Relaxed structures: amorphous SiO2/HfO2 with an oxide layer of 75% Th and 25% Li

Each slab has the added oxide between SiO2 below and HfO2 above. Learned potentials melted, quenched and relaxed it. DFT then relaxed only its middle, for up to 12 steps.

A slab (Hf24Li2O109Si24Th6), relaxed in r2SCAN:
165
Lattice="10.5 0 0 0 10.5 0 0 0 30" pbc="T T F"
O 4.485 0.013 5.169
O 4.401 7.62 5.232
O 4.502 2.638 5.715
O 2.312 8.982 5.809
Si 3.951 9.093 5.768
O 3.802 5.15 5.911
Si 5.057 1.201 6.166
O 6.688 1.162 6.331
O 2.048 3.235 6.543
Si 4.222 6.594 6.512
Si 3.596 3.694 6.56
O 0.42 6.954 6.946
Si 1.615 8.083 7.018
O 8.996 0.065 7.218
O 10.227 4.294 7.169
O 4.698 9.013 7.232
O 5.656 6.439 7.255
O 8.428 6.353 7.444
O 2.917 7.122 7.427
Si 7.608 0.792 7.647
Si 0.862 3.185 7.644
O 4.47 0.941 7.683
Si 9.959 5.845 7.685
O 0.477 1.61 7.826
O 0.916 9.347 7.819
Si 10.395 0.1 8.08
O 4.059 3.789 8.107
Si 6.963 6.134 8.147
O 6.933 4.547 8.437
Si 5.059 10.08 8.379
O 8.03 2.126 8.518
O 6.671 10.283 8.546
O 1.39 3.783 9.07
O 10.128 5.824 9.261
Si 7.437 3.325 9.385
O 6.642 7.022 9.481
O 9.898 0.069 9.649
Si 4.68 3.761 9.601
O 2.34 1.23 9.744
O 5.969 2.798 9.93
O 4.491 10.143 9.896
Si 1.995 2.743 10.201
O 3.91 7.428 10.192
O 5 5.191 10.26
O 9.717 8.156 10.431
O 8.576 3.678 10.475
Si 5.364 6.761 10.48
O 2.151 9.291 10.519
O 3.482 3.304 10.604
Si 10.313 6.702 10.582
Si 3.093 0.109 10.669
O 1.417 6.743 10.777
Si 2.58 7.83 11.042
Si 9.518 9.684 10.998
Li 6.796 0.678 11.401
O 1.108 2.735 11.509
O 7.982 9.741 11.534
O 9.411 5.938 11.704
Li 3.455 4.741 11.783
Si 8.873 4.41 11.921
O 5.753 7.141 11.963
O 3.304 0.552 12.205
O 0.023 9.951 12.234
O 7.396 4.404 12.521
O 2.781 7.924 12.638
O 2.034 4.783 12.923
Si 1.04 3.537 12.951
O 9.909 3.78 12.975
O 6.45 1.478 13.07
O 4.779 4.481 13.086
Th 7.148 8.217 13.415
Si 6.293 4.629 13.651
Th 1.569 9.835 13.855
Th 4.324 2.232 14.085
O 1.457 2.467 14.103
O 6.527 6.127 14.218
Th 3.777 6.588 14.278
O 5.243 8.606 14.417
Si 7.151 1.084 14.469
O 7.915 10.139 14.456
O 0.032 8.159 14.824
O 6.319 3.752 14.984
O 8.32 2.036 15.06
O 3.052 0.65 15.289
O 0.288 0.241 15.382
O 2.631 8.293 15.445
O 5.855 0.957 15.47
O 2.215 5.672 15.671
O 7.897 7.81 15.663
O 3.497 3.226 15.771
Hf 9.301 9.369 15.858
Hf 1.744 2.173 16.135
O 4.778 6.283 16.238
Hf 1.026 7.064 16.32
Th 4.621 9.634 16.489
Si 8.749 2.072 16.611
Th 7.032 5.702 16.551
O 10.189 2.819 16.711
O 9.875 6.055 17.134
O 8.851 0.534 17.219
O 7.691 2.928 17.499
O 1.902 3.736 17.62
Hf 3.461 5.206 17.573
O 10.187 8.684 17.603
O 1.34 1.06 17.888
O 4.369 1.325 17.919
O 5.484 4.489 17.883
O 2.005 6.67 18.056
O 6.161 9.311 18.067
O 3.045 9.396 18.127
Hf 5.961 2.528 18.525
Hf 0.227 3.498 18.661
O 7.529 6.223 18.695
Hf 10.226 0.035 18.791
O 4.435 6.838 18.76
Hf 9.57 6.961 18.939
Hf 2.936 0.658 19.159
O 9.676 1.875 19.523
Hf 2.844 7.868 19.555
O 3.656 4.639 19.701
O 10.205 5.121 19.698
O 6.388 1.04 19.854
Hf 5.696 5.659 19.861
O 8.845 9.4 19.89
Hf 6.799 9.519 19.91
O 0.715 7.893 20.026
O 1.381 2.938 20.162
O 6.066 3.528 20.203
O 1.039 0.156 20.371
O 3.788 1.805 20.608
O 3.442 9.695 20.59
O 6.442 7.715 20.702
O 9.05 6.934 20.984
O 3.426 7.037 21.249
Hf 2.955 3.662 21.301
Hf 0.166 1.807 21.495
Hf 5.534 1.77 21.713
Hf 10.251 5.345 21.82
O 6.131 5.51 21.842
Hf 10.14 8.7 21.753
O 6.298 10.197 21.925
O 1.753 5.067 22.07
Hf 2.657 10.476 22.305
O 9.805 0.233 22.448
O 9.847 3.401 22.351
Hf 7.519 7.019 22.387
O 1.904 1.904 22.477
O 7.326 2.108 22.643
O 4.538 3.528 22.579
O 1.371 9.031 22.609
O 0.285 6.942 22.857
Hf 2.376 7.1 22.86
O 8.461 8.699 23.004
O 4.373 0.719 23.129
O 8.582 5.441 23.093
Hf 5.413 9.284 23.542
Hf 8.095 0.357 23.563
Hf 5.18 5.241 23.602
O 3.493 8.833 23.561
O 5.978 7.312 23.713
Hf 8.219 3.484 23.778
O 3.426 5.973 24.105
O 6.565 4.243 24.576
O 8.817 1.828 24.682
O 6.653 10.165 24.733

A slab (Hf24Li2O109Si24Th6), relaxed in r2SCAN:
165
Lattice="10.5 0 0 0 10.5 0 0 0 29" pbc="T T F"
O 0.985 2.749 5.115
O 1.237 5.369 5.242
O 4.037 5.784 5.313
O 2.121 0.061 5.489
O 10.129 0.573 5.49
O 2.299 7.861 5.467
O 9.185 4.072 5.698
Si 1.067 1.28 5.824
Si 0.334 4.105 5.812
O 6.572 4.59 5.801
Si 2.515 6.272 5.79
O 8.583 8.67 5.794
O 7.373 2.01 5.877
O 6.233 7.219 5.861
Si 5.492 5.781 6.127
Si 7.741 3.559 6.329
O 6.373 9.893 6.334
Si 1.964 9.177 6.364
Si 9.562 9.841 6.403
Si 7.108 8.425 6.493
Si 7.122 0.737 6.892
O 0.416 9.106 6.914
O 8.574 0.166 7.419
O 1.441 1.63 7.393
O 0.587 4.054 7.413
O 2.531 6.176 7.408
O 5.068 5.57 7.687
O 2.905 9.26 7.69
O 7.752 3.458 7.984
O 3.155 3.699 7.958
O 6.284 1.317 8.149
Si 1.657 3.068 8.13
O 7.347 8.009 8.053
Si 3.575 5.255 8.242
Si 7.092 2.436 9.096
Si 2.12 9.677 9.097
O 0.7 0.062 9.328
Si 8.002 7.813 9.518
O 9.636 7.647 9.565
O 1.437 2.671 9.701
O 3.397 5.582 9.779
O 2.979 0.359 9.859
O 1.705 8.34 9.895
O 7.981 1.44 10.046
O 6.403 3.637 10.023
O 7.458 6.343 10.023
Si 1.549 1.132 10.251
O 7.504 9.145 10.332
Si 0.369 7.75 10.651
Si 6.98 5 10.799
Si 7.449 0.179 11
Si 2.748 5.944 11.231
O 1.154 6.358 11.175
O 5.921 0.676 11.315
Li 4.533 3.805 11.367
O 5.667 5.456 11.618
O 1.277 0.987 11.828
O 8.137 4.463 11.801
O 3.735 7.142 11.811
O 10.238 8.316 12.014
O 2.896 4.591 12.076
O 8.285 10.468 12.353
Si 5.091 6.654 12.604
O 3.696 0.397 12.686
Si 5.13 1.155 12.677
O 4.758 2.717 12.83
Li 0.626 6.794 13.08
Si 2.182 0.615 13.153
O 6.307 7.585 13.17
Si 8.423 4.76 13.376
O 9.143 6.219 13.536
Th 8.502 8.665 13.607
O 6.034 0.596 13.9
O 4.521 5.895 13.907
O 1.884 9.686 13.882
O 9.503 3.771 14.109
O 1.825 1.835 14.177
Th 3.151 3.948 14.283
O 7.106 4.723 14.296
O 1.522 5.55 14.419
O 10.033 10.349 14.633
O 0.102 7.909 14.804
Si 0.786 9.353 15.011
Th 10.086 1.987 15.372
Th 6.064 6.13 15.605
Th 10.304 5.734 15.663
O 7.744 9.458 15.928
Th 6.021 0.685 16.038
O 4.492 2.374 15.975
O 8.167 6.89 16.067
O 0.91 3.58 16.186
O 4.282 4.917 16.157
O 8.004 2.295 16.305
O 4.755 9.299 16.421
O 1.237 9.538 16.543
Hf 4.398 3.595 17.618
O 6.482 4.598 17.634
Hf 8.057 8.367 17.57
O 10.03 7.152 17.825
O 10.076 1.906 17.886
O 9.619 4.519 17.877
O 2.566 4.802 17.943
O 6.195 7.224 17.859
O 6.055 2.102 18.11
O 2.745 2.267 18.064
Hf 7.928 3.226 18.109
O 2.791 7.65 18.146
Hf 4.661 8.579 18.2
Hf 1.044 3.496 18.267
Hf 0.924 8.585 18.308
O 9.473 9.593 18.506
O 6.636 9.748 18.465
O 4.264 10.216 19.28
O 4.558 4.848 19.45
O 1.273 10.195 19.449
Hf 9.943 0.76 19.49
Hf 6.301 5.883 19.494
Hf 9.665 5.912 19.53
Hf 2.784 6.043 19.509
Hf 6.081 0.807 19.601
Hf 2.797 1.052 19.605
O 8.049 1.756 19.796
O 7.954 4.662 19.777
O 0.929 4.88 19.782
O 8.044 7.28 19.845
O 0.988 2.165 20.033
O 4.601 7.328 20.02
O 0.972 7.386 20.03
O 4.511 2.079 20.129
O 2.763 0.908 21.668
O 6.272 0.912 21.666
O 9.773 0.911 21.662
O 2.761 6.16 21.67
O 6.271 6.165 21.666
O 9.768 6.165 21.672
O 2.766 3.433 21.868
O 6.269 3.436 21.858
O 9.767 3.439 21.86
O 2.776 8.685 21.865
O 6.276 8.688 21.857
O 9.778 8.686 21.865
Hf 8.02 2.321 22.147
Hf 1.015 2.318 22.151
Hf 4.519 2.321 22.153
Hf 1.025 7.569 22.158
Hf 4.525 7.572 22.152
Hf 8.025 7.572 22.152
Hf 6.27 4.906 23.247
Hf 6.278 10.154 23.248
Hf 9.778 10.157 23.249
Hf 2.767 4.904 23.253
Hf 9.767 4.904 23.253
Hf 2.776 10.154 23.253
O 1.02 0.943 23.623
O 4.522 0.945 23.622
O 8.029 0.945 23.617
O 1.019 6.193 23.63
O 4.517 6.196 23.619
O 8.016 6.197 23.625
O 1.013 3.752 23.68
O 4.521 3.756 23.678
O 8.017 3.755 23.676
O 1.03 9.001 23.685
O 4.531 9.004 23.68
O 8.025 9.005 23.678

A slab (Hf24Li2O109Si24Th6), relaxed in r2SCAN:
165
Lattice="10.5 0 0 0 10.5 0 0 0 29" pbc="T T F"
O 5.09 1.649 5.12
O 2.459 2.173 5.136
O 3.092 10.142 5.103
O 7.808 2.2 5.385
O 2.63 7.328 5.41
Si 3.602 1.123 5.606
O 6.095 4.151 5.647
O 10.441 2.784 5.7
Si 6.279 2.517 5.837
O 2.141 4.635 5.793
O 9.418 0.23 5.864
O 0.182 6.115 5.856
Si 1.507 3.139 6.032
Si 3.26 8.761 5.953
Si 9.194 1.832 6.162
Si 1.749 6.162 6.186
O 4.846 8.746 6.176
O 8.343 5.433 6.293
O 9.32 8.074 6.42
Si 6.777 5.261 6.637
O 6.265 6.781 6.592
O 7.219 9.412 6.715
Si 9.443 6.507 6.792
Si 8.832 9.543 6.816
Si 6.088 8.315 7.083
O 3.617 1.126 7.236
O 6.202 2.205 7.436
O 2.619 8.9 7.431
O 1.699 2.822 7.627
O 8.988 1.961 7.786
O 1.749 6.509 7.793
O 6.53 4.688 8.137
Si 3.077 2.262 8.263
O 9.324 9.931 8.315
O 4.138 3.494 8.364
O 9.465 6.393 8.423
Si 5.746 3.326 8.514
Si 2.61 7.685 8.505
O 5.972 8.357 8.715
O 3.969 6.852 8.819
Si 9.419 0.882 8.948
O 0.433 0.968 9.444
O 2.791 1.919 9.796
Si 5.244 7.241 9.761
O 1.922 8.28 9.858
O 6.35 3.266 10.028
Si 9.125 6.778 9.978
O 8.413 0.686 10.232
O 5.966 5.904 10.344
O 8.292 8.193 10.277
O 8.383 5.418 10.42
Si 1.396 1.604 10.585
Si 6.969 4.658 10.775
O 0.003 6.866 10.855
Si 7.839 9.665 10.958
O 4.613 7.812 11.139
O 6.298 9.989 11.178
O 0.499 2.703 11.321
Si 1.28 7.773 11.274
O 2.044 0.488 11.584
Li 1.273 4.319 11.898
O 2.381 6.911 12.069
O 7.338 4.003 12.198
O 8.651 9.841 12.336
Si 3.994 6.947 12.414
O 0.791 8.898 12.373
Th 8.726 1.915 12.498
Th 4.796 0.447 12.794
O 4.351 5.44 12.767
Si 1.419 10.341 12.942
O 4.004 2.384 13.124
O 0.203 0.742 13.489
O 6.859 1.378 13.463
O 4.495 7.937 13.624
O 1.367 4.448 13.716
Li 7.825 5.006 13.701
O 9.481 6.005 13.743
O 2.696 10.153 13.894
O 9.483 3.348 14.063
Si 10.386 4.779 14.31
Th 9.134 8.567 14.319
Th 3.734 4.063 14.551
O 6.973 8.039 14.567
Si 5.467 7.602 14.927
O 5.109 0.111 14.979
O 8.623 0.171 15.165
O 5.337 6.039 15.397
Hf 6.796 1.081 15.606
O 5.849 2.878 15.611
O 2.635 6.022 15.743
Th 10.499 1.744 15.794
O 10.382 7.786 15.829
O 10.497 4.831 15.935
O 2.564 2.419 15.987
O 1.043 10.41 16.078
O 4.699 8.265 16.227
Th 3.173 10.27 16.354
O 8.271 2.174 16.823
Hf 0.919 6.441 16.795
O 4.255 4.341 17.141
Hf 4.073 6.432 17.073
O 5.9 0.945 17.519
Hf 5.903 3.21 17.612
O 7.201 4.665 17.729
O 2.411 7.87 17.659
O 0.427 2.446 17.91
Hf 2.704 3.017 17.957
O 7.275 7.689 17.974
O 1.894 4.894 18.076
O 2.539 0.924 18.221
O 10.256 6.418 18.491
Hf 8.241 6.06 18.586
Hf 8.816 2.48 18.706
O 4.433 2.569 18.974
O 4.539 6.989 19.019
O 9.586 0.827 19.393
O 4.502 9.552 19.362
O 6.986 2.396 19.503
O 9.328 4.262 19.464
Hf 5.543 0.853 19.596
Hf 0.989 1.054 19.628
Hf 2.891 8.172 19.585
Hf 6.192 8.158 19.561
Hf 0.722 4.925 19.697
O 1.717 2.991 20.049
O 6.955 9.959 20.117
O 1.934 6.497 20.212
O 7.276 6.516 20.218
O 1.835 9.805 20.168
O 0.587 1.182 21.801
O 5.836 1.177 21.813
O 0.582 4.678 21.802
O 5.832 4.672 21.815
O 0.584 8.179 21.803
O 5.833 8.168 21.814
O 3.116 1.177 21.997
O 8.364 1.175 22.006
O 3.111 4.681 21.999
O 8.358 4.672 22.015
O 3.113 8.179 21.999
O 8.362 8.174 22.01
Hf 1.998 2.928 22.28
Hf 7.247 2.922 22.301
Hf 1.997 6.429 22.283
Hf 7.247 6.423 22.301
Hf 1.998 9.929 22.283
Hf 7.25 9.924 22.297
Hf 4.582 1.175 23.394
Hf 9.839 1.176 23.392
Hf 4.58 4.676 23.395
Hf 9.839 4.673 23.393
Hf 4.58 8.175 23.395
Hf 9.837 8.175 23.393
O 0.634 2.928 23.759
O 3.435 2.928 23.81
O 5.877 2.922 23.774
O 8.692 2.922 23.826
O 0.633 6.426 23.759
O 3.435 6.429 23.814
O 5.878 6.421 23.774
O 8.693 6.426 23.823
O 0.632 9.931 23.758
O 3.434 9.927 23.817
O 5.877 9.925 23.764
O 8.691 9.927 23.823

A slab (Hf24Li2O109Si24Th6), relaxed in r2SCAN:
165
Lattice="10.5 0 0 0 10.5 0 0 0 29" pbc="T T F"
O 4.387 8.602 5.123
O 2.157 7.042 5.263
O 7.006 9.18 5.288
O 1.742 9.541 5.341
O 4.971 0.527 5.534
O 9.665 8.575 5.551
Si 2.89 8.423 5.699
Si 5.517 9.542 5.84
O 10.315 5.756 5.943
O 5.868 2.868 5.978
O 2.182 4.626 6.003
O 7.888 6.806 6.047
O 10.125 0.453 6.071
O 8.047 4.34 6.148
Si 8.16 8.385 6.122
Si 1.388 6 6.241
Si 0.329 9.527 6.161
O 3.144 2.26 6.286
Si 4.702 1.822 6.445
O 0.4 2.81 6.462
Si 8.85 5.644 6.612
Si 1.938 3.24 6.766
Si 7.188 3.207 6.87
Si 9.874 1.693 7.043
O 8.286 2.009 7.025
O 3.113 8.473 7.316
O 5.635 9.435 7.453
O 8.072 8.752 7.716
O 0.643 9.047 7.699
O 1.496 6.551 7.772
O 4.987 1.571 8.037
O 8.966 5.626 8.235
Si 1.843 8.073 8.24
O 6.578 3.609 8.339
O 1.97 3.516 8.351
O 10.328 1.296 8.527
Si 6.776 9.222 8.58
Si 5.51 2.648 9.189
O 6.437 7.843 9.424
O 6.99 10.371 9.64
O 9.506 3.504 9.664
Si 9.068 5.072 9.749
O 4.167 3.394 9.806
Si 2.574 3.708 9.797
O 1.794 8.272 9.826
Si 0.021 2.246 9.867
O 2.34 5.221 10.337
O 7.625 5.494 10.359
O 6.196 2.012 10.519
O 1.51 2.656 10.489
O 10.223 5.699 10.738
Si 6.898 6.942 10.687
O 9.974 1.332 11.031
Si 6.532 0.491 11.081
Si 1.304 8.666 11.334
Si 1.205 5.636 11.454
O 5.57 6.644 11.565
O 7.966 7.711 11.62
O 10.236 9.232 11.584
Si 9.535 0.176 11.995
O 7.897 0.271 12.025
O 2.297 9.707 11.964
O 5.381 10.396 11.998
O 1.255 7.18 12.08
O 1.49 4.639 12.657
Si 5.282 6.663 13.163
O 9.991 0.516 13.492
Th 8.982 7.312 13.469
O 5.078 5.096 13.61
O 4.091 7.655 13.564
Th 3.691 10.052 13.681
O 1.97 1.558 13.828
Th 3.294 3.608 13.776
O 8.48 4.897 13.773
Li 7.159 10.458 13.857
O 6.655 7.046 14.021
O 4.535 1.786 14.165
Li 2.365 6.993 14.333
Si 0.479 1.436 14.387
O 10.385 2.972 14.351
Si 9.761 4.416 14.639
O 8.323 9.024 14.613
O 0.077 5.852 14.804
O 1.816 8.832 14.86
O 5.724 9.904 15.149
O 2.571 5.118 15.222
O 7.164 2.437 15.509
Th 6.689 4.811 15.571
Hf 6.816 8.354 15.825
O 0.321 0.827 15.9
O 4.689 3.805 15.985
O 3.2 0.279 16.066
O 8.313 6.78 16.118
O 9.216 4.247 16.203
Th 5.096 1.471 16.378
O 5.55 6.811 16.416
Hf 1.615 9.704 16.535
Hf 10.103 6.184 16.837
Th 8.663 2.042 17.112
Hf 2.994 4.645 17.073
O 0.481 7.916 17.236
O 6.961 0.73 17.642
O 1.017 4.843 17.659
O 3.231 2.762 17.757
O 7.151 3.789 17.766
O 6.687 8.738 17.834
O 3.3 8.817 17.897
O 3.703 5.904 18.331
Hf 5.037 7.358 18.294
O 0.142 10.109 18.405
O 10.405 2.534 18.649
O 9.824 6.255 18.94
O 4.708 0.786 19.179
O 6.376 6.273 19.223
Hf 10.421 8.217 19.228
Hf 6.988 10.076 19.363
Hf 0.111 4.385 19.493
O 8.5 0.945 19.636
Hf 3.492 2.405 19.628
Hf 6.856 4.48 19.6
Hf 3.378 9.773 19.607
O 2.099 0.89 19.826
Hf 10.477 0.934 19.858
O 5.177 8.798 20.029
O 8.671 8.826 20.02
O 5.206 3.439 20.108
O 8.735 3.857 20.136
O 1.655 8.6 20.147
O 1.815 3.586 20.172
O 3.468 4.864 21.757
O 6.97 4.86 21.756
O 10.467 4.863 21.755
O 3.474 10.109 21.752
O 6.969 10.112 21.754
O 10.475 10.114 21.751
O 3.471 2.335 21.942
O 6.966 2.335 21.947
O 10.468 2.338 21.949
O 6.973 7.582 21.944
O 10.465 7.586 21.95
O 3.468 7.584 21.953
Hf 1.719 3.453 22.235
Hf 5.218 3.455 22.237
Hf 8.717 3.453 22.237
Hf 1.718 8.7 22.235
Hf 5.221 8.7 22.236
Hf 8.718 8.702 22.235
Hf 3.471 0.865 23.334
Hf 6.967 0.867 23.338
Hf 10.47 0.865 23.335
Hf 3.466 6.114 23.342
Hf 6.969 6.116 23.339
Hf 10.464 6.115 23.34
O 1.716 4.819 23.711
O 5.215 4.822 23.712
O 8.716 4.822 23.711
O 1.723 10.069 23.706
O 5.222 10.072 23.708
O 8.722 10.075 23.703
O 1.722 2.011 23.759
O 5.216 2.016 23.765
O 8.716 2.015 23.764
O 1.712 7.261 23.765
O 5.221 7.264 23.763
O 8.714 7.267 23.77

A slab (Hf24Li2O109Si24Th6), relaxed in r2SCAN:
165
Lattice="10.5 0 0 0 10.5 0 0 0 29" pbc="T T F"
O 1.002 2.716 5.297
O 2.278 7.878 5.318
O 2.104 0.169 5.359
O 9.487 4.816 5.414
O 1.642 5.239 5.425
O 3.65 2.209 5.562
O 10.461 9.365 5.621
Si 0.465 4.179 5.839
Si 2.14 1.703 5.911
Si 1.547 9.244 5.9
O 4.192 6.049 6.004
Si 2.596 6.413 6.024
O 9.032 7.354 6.005
O 7.857 9.764 5.967
O 6.905 5.936 6.062
O 5.622 3.816 6.161
O 6.033 1.217 6.333
Si 8.516 5.862 6.275
Si 9.152 8.893 6.433
Si 4.952 2.414 6.509
Si 5.515 5.344 6.676
Si 6.982 0.121 7.036
O 0.287 3.91 7.429
O 2.01 1.713 7.548
O 1.738 9.137 7.504
O 2.138 6.531 7.578
O 8.753 5.523 7.839
O 6.092 9.52 7.866
O 8.085 0.843 8.019
O 4.447 2.524 8.06
O 9.304 9.105 8.068
O 5.449 5.414 8.312
O 3.814 0.083 8.427
Si 2.284 7.912 8.401
Si 9.769 4.477 8.529
Si 3.244 1.565 8.59
O 3.886 8.082 8.649
Si 4.805 9.402 8.837
Si 8.846 10.311 9.049
O 9.003 3.462 9.498
O 0.2 5.382 9.56
Si 6.194 5.733 9.736
O 6.987 7.192 9.682
O 1.441 7.74 9.766
O 9.924 0.578 9.95
O 2.689 1.783 10.048
O 7.888 9.637 10.152
O 7.052 4.551 10.345
O 5.379 9.383 10.349
Si 1.119 6.303 10.476
Si 6.812 8.528 10.578
O 2.539 5.612 10.839
O 5.066 6.134 10.816
Si 8.384 3.72 11.077
Si 10.004 1.103 11.494
Si 2.425 1.461 11.598
O 9.67 2.653 11.642
Si 3.796 6.068 11.755
O 1.023 0.717 11.949
O 0.456 6.59 11.937
O 8.85 5.05 12.001
O 3.59 0.572 12.238
O 2.317 2.923 12.239
O 7.335 2.942 12.203
O 6.753 8.394 12.164
O 9.048 0.225 12.516
O 3.557 7.55 12.458
Li 7.443 6.872 12.835
Si 9.942 5.788 12.91
Th 5.556 10.395 12.93
O 4.012 5.055 12.989
Si 7.21 2.738 13.799
O 9.134 6.93 13.769
O 5.869 1.892 14.001
O 0.26 4.89 14.024
Si 8.724 0.204 14.109
Th 2.523 3.845 14.071
Hf 3.657 7.718 14.384
O 7.33 9.987 14.405
O 8.5 1.832 14.495
O 4.508 9.497 14.657
O 0.781 2.333 14.792
O 7.41 4.051 14.774
O 5.546 6.976 14.809
O 9.927 10.004 14.964
O 2.677 6.028 15.126
O 1.841 8.658 15.081
O 3.286 1.918 15.325
Th 1.541 0.388 15.529
Th 10.244 7.59 15.653
Li 6.338 9.078 15.713
Th 9.805 3.499 15.933
Th 6.844 5.882 16.084
O 9.157 5.616 16.195
O 8.012 7.898 16.447
Hf 2.868 5.71 17.041
Hf 4.129 2.013 17.089
O 4.289 4.057 17.095
O 1.4 4.19 17.124
O 10.393 1.409 17.22
O 5.909 1.314 17.489
O 4.471 6.866 17.468
O 1.465 7.039 17.48
O 2.778 0.509 17.615
O 10.118 8.66 17.9
O 6.606 4.617 18.096
O 6.266 8.785 18.105
O 9.624 4.35 18.432
Hf 8.174 8.327 18.408
Hf 9.903 1.118 19.052
O 3.55 2.358 19.111
Hf 0.993 4.446 19.144
Hf 4.747 4.383 19.124
O 2.911 5.202 19.108
Hf 4.806 7.992 19.077
Hf 1.098 8.062 19.144
O 2.97 8.841 19.152
O 8.298 10.277 19.196
Hf 6.683 1.055 19.266
O 8.284 2.347 19.27
O 8.154 6.571 19.267
Hf 7.989 4.581 19.474
Hf 2.972 0.463 19.63
O 0.772 10.12 19.813
O 0.556 2.625 19.905
O 5.358 6.221 19.932
O 0.483 6.303 19.923
O 5.031 10.167 19.873
O 5.865 2.897 19.958
O 1.77 1.077 21.522
O 7.018 1.073 21.51
O 1.774 4.575 21.529
O 7.02 4.58 21.512
O 1.771 8.07 21.522
O 7.019 8.072 21.517
O 4.491 1.066 21.71
O 9.746 1.076 21.712
O 4.496 4.569 21.719
O 9.747 4.572 21.716
O 4.494 8.066 21.716
O 9.745 8.074 21.71
Hf 0.364 2.824 22.01
Hf 5.607 2.818 21.994
Hf 0.365 6.323 22.007
Hf 5.613 6.319 22.004
Hf 0.362 9.823 22.001
Hf 5.608 9.819 21.999
Hf 3.026 1.065 23.107
Hf 8.274 1.073 23.096
Hf 3.03 4.566 23.112
Hf 8.274 4.572 23.099
Hf 3.026 8.065 23.107
Hf 8.277 8.073 23.099
O 1.735 2.818 23.485
O 4.178 2.812 23.529
O 6.982 2.825 23.461
O 9.422 2.821 23.531
O 1.734 6.325 23.484
O 4.178 6.315 23.534
O 6.984 6.324 23.478
O 9.424 6.325 23.525
O 1.735 9.822 23.473
O 4.178 9.815 23.532
O 6.982 9.829 23.468
O 9.424 9.823 23.524

A slab (Hf24Li2O109Si24Th6), relaxed in r2SCAN:
165
Lattice="10.5 0 0 0 10.5 0 0 0 29" pbc="T T F"
O 3.56 4.599 5.106
O 1.228 3.155 5.309
O 5.62 2.829 5.433
O 6.222 5.467 5.361
O 1.014 5.761 5.459
O 0.452 0.403 5.704
O 6.392 0.08 5.817
Si 5.069 4.354 5.753
Si 2.032 4.522 5.758
O 8.871 6.285 5.774
O 6.923 8.059 5.882
O 0.21 8.219 5.964
Si 7.275 6.494 6.115
Si 0.953 1.858 6.27
Si 10.4 6.647 6.261
Si 6.131 1.59 6.385
Si 10.399 9.663 6.637
Si 7.186 9.444 6.696
O 8.786 9.761 6.807
O 2.431 1.623 6.88
O 7.603 1.926 6.944
O 10.278 2.245 7.324
O 4.848 4.446 7.36
O 2.263 4.556 7.37
O 5.017 1.381 7.538
O 8.531 4.134 7.7
O 7.056 6.276 7.707
Si 8.781 2.547 7.832
O 0.083 6.417 7.871
Si 3.51 1.493 8.072
O 0.661 9.747 8.082
O 6.623 9.384 8.232
Si 3.548 4.322 8.329
Si 7.683 5.137 8.638
O 3.064 0.186 8.881
O 3.448 2.837 8.976
O 0.614 4.186 9.265
Si 10.411 5.67 9.264
O 8.856 2.174 9.403
Si 1.51 10.288 9.362
O 3.655 5.426 9.489
O 8.835 5.728 9.626
O 6.66 4.421 9.673
Si 6.456 8.985 9.823
O 0.708 1.074 9.996
O 4.868 8.809 10.205
Li 5.301 6.926 10.313
O 7.053 7.569 10.271
O 1.701 9.193 10.502
Si 9.912 1.83 10.617
O 7.075 10.209 10.66
O 0.496 5.951 10.803
Si 0.88 4.315 10.896
Si 3.657 5.116 11.097
O 6.666 2.192 11.177
Si 6.421 3.757 11.156
Li 8.299 6.67 11.245
O 10.431 3.155 11.468
O 4.859 4.103 11.466
O 2.362 4.218 11.501
Si 7.411 0.838 11.741
O 9.034 1.026 11.689
O 3.869 6.542 11.756
Th 3.398 8.89 11.877
O 7.327 4.474 12.319
O 4.093 0.232 12.747
O 6.922 0.549 13.232
O 9.814 9.312 13.795
O 0.94 1.083 13.912
Si 6.698 4.464 13.874
O 2.152 5.713 13.905
O 5.607 5.663 13.891
O 1.961 9.045 13.863
O 5.64 3.209 14.047
O 9.845 6.208 13.991
Si 0.677 10.033 14.245
Hf 3.917 4.693 14.336
Th 5.114 0.949 14.462
Si 0.72 5.76 14.692
O 4.965 8.477 14.67
O 3.242 2.829 14.833
O 7.713 4.436 15.102
Th 9.197 7.94 15.408
Th 1.412 2.228 15.743
O 0.621 4.449 15.665
O 0.853 7.071 15.732
Th 2.912 8.024 15.742
O 7.077 7.199 15.946
Si 6.027 8.43 15.898
O 0.584 10.027 15.918
O 3.83 5.609 16.014
O 6.987 9.768 15.973
O 3.616 10.476 15.979
Th 7.4 4.866 17.301
O 5.054 8.518 17.253
O 5.408 3.537 17.495
O 9.418 3.662 17.622
O 9.341 6.326 17.563
O 9.21 8.957 17.608
O 9.241 1 17.747
O 2.145 3.677 17.651
O 2.192 8.975 17.747
O 5.694 0.794 17.834
O 2.029 1.076 17.78
O 2.192 6.282 17.873
Hf 3.902 4.949 18.035
Hf 0.456 4.963 18.01
O 5.591 6.083 17.961
Hf 3.869 10.296 18.027
Hf 7.558 10.348 17.96
Hf 0.399 10.16 18.079
O 7.249 8.776 19.14
Hf 5.65 2.386 19.212
O 7.392 3.451 19.224
Hf 9.117 7.526 19.242
Hf 9.189 2.425 19.272
Hf 5.621 7.527 19.306
Hf 2.158 2.425 19.355
Hf 2.183 7.629 19.359
O 0.384 8.741 19.507
O 3.969 8.798 19.498
O 3.908 3.532 19.558
O 0.454 3.573 19.571
O 0.402 0.984 19.737
O 3.847 1.021 19.692
O 7.478 0.984 19.711
O 0.343 6.226 19.71
O 7.493 6.321 19.731
O 3.865 6.24 19.775
O 2.153 2.147 21.41
O 5.656 2.151 21.407
O 9.147 2.154 21.411
O 2.169 7.397 21.403
O 5.662 7.4 21.403
O 9.155 7.402 21.409
O 2.161 4.87 21.602
O 5.661 4.872 21.605
O 9.161 4.875 21.612
O 2.158 10.122 21.599
O 5.662 10.125 21.598
O 9.16 10.124 21.601
Hf 0.409 0.737 21.892
Hf 3.909 0.739 21.887
Hf 7.409 0.743 21.89
Hf 0.414 5.985 21.892
Hf 3.913 5.988 21.889
Hf 7.41 5.991 21.895
Hf 2.159 3.401 22.995
Hf 5.658 3.401 22.995
Hf 9.157 3.402 22.999
Hf 2.163 8.65 22.988
Hf 5.662 8.653 22.987
Hf 9.161 8.654 22.992
O 0.403 2.105 23.365
O 3.908 2.108 23.362
O 7.402 2.109 23.367
O 0.413 4.547 23.425
O 3.907 4.551 23.42
O 7.408 4.552 23.424
O 0.418 7.356 23.359
O 3.917 7.358 23.36
O 7.407 7.36 23.367
O 0.411 9.797 23.418
O 3.91 9.8 23.412
O 7.413 9.803 23.415
